Relaxed crystal structures

KNa2CoO4 (I-42m), relaxed in r2SCAN:
{"group": "I-42m", "cell": {"a": 5.737, "c": 7.068}, "sites": [["Co", "2a", 0, 0, 0], ["K", "2b", 0, 0, 0.5], ["Na", "4d", 0, 0.5, 0.25], ["O", "8i", 0.1721, 0.1721, 0.134]]}

Na7Co2O8 (Pm), relaxed in r2SCAN:
{"group": "Pm", "cell": {"a": 6.28, "b": 6.613, "c": 5.486, "beta": 91.13}, "sites": [["Na", "2c", 0.01, 0.2172, 0.624], ["Na", "1a", 0.8375, 0, 0.1287], ["Na", "2c", 0.4775, 0.2589, 0.3427], ["Na", "1b", 0.3001, 0.5, 0.8692], ["Na", "1b", 0.7301, 0.5, 0.8462], ["Co", "1a", 0.5121, 0, 0.7522], ["Co", "1b", 0.0024, 0.5, 0.2418], ["O", "1a", 0.2861, 0, 0.5624], ["O", "1a", 0.7257, 0, 0.5361], ["O", "2c", 0.532, 0.221, 0.933], ["O", "2c", 0.0151, 0.2975, 0.0401], ["O", "1b", 0.2208, 0.5, 0.4583], ["O", "1b", 0.7741, 0.5, 0.4275]]}

Na2NiCoO4 (P-1), relaxed in r2SCAN:
{"group": "P-1", "cell": {"a": 5.425, "b": 5.892, "c": 4.99, "alpha": 91.53, "beta": 107.36, "gamma": 90.39}, "sites": [["Ni", "2i", -0.0024, 0.1277, 0.2482], ["Co", "2i", 0.0025, 0.6226, 0.2512], ["Na", "2i", 0.502, 0.3765, 0.2489], ["Na", "2i", 0.4989, 0.8727, 0.2513], ["O", "2i", 0.8006, 0.1356, 0.5048], ["O", "2i", 0.1834, 0.1318, 0.9745], ["O", "2i", 0.8142, 0.6215, 0.5272], ["O", "2i", 0.2002, 0.6114, 0.9934]]}
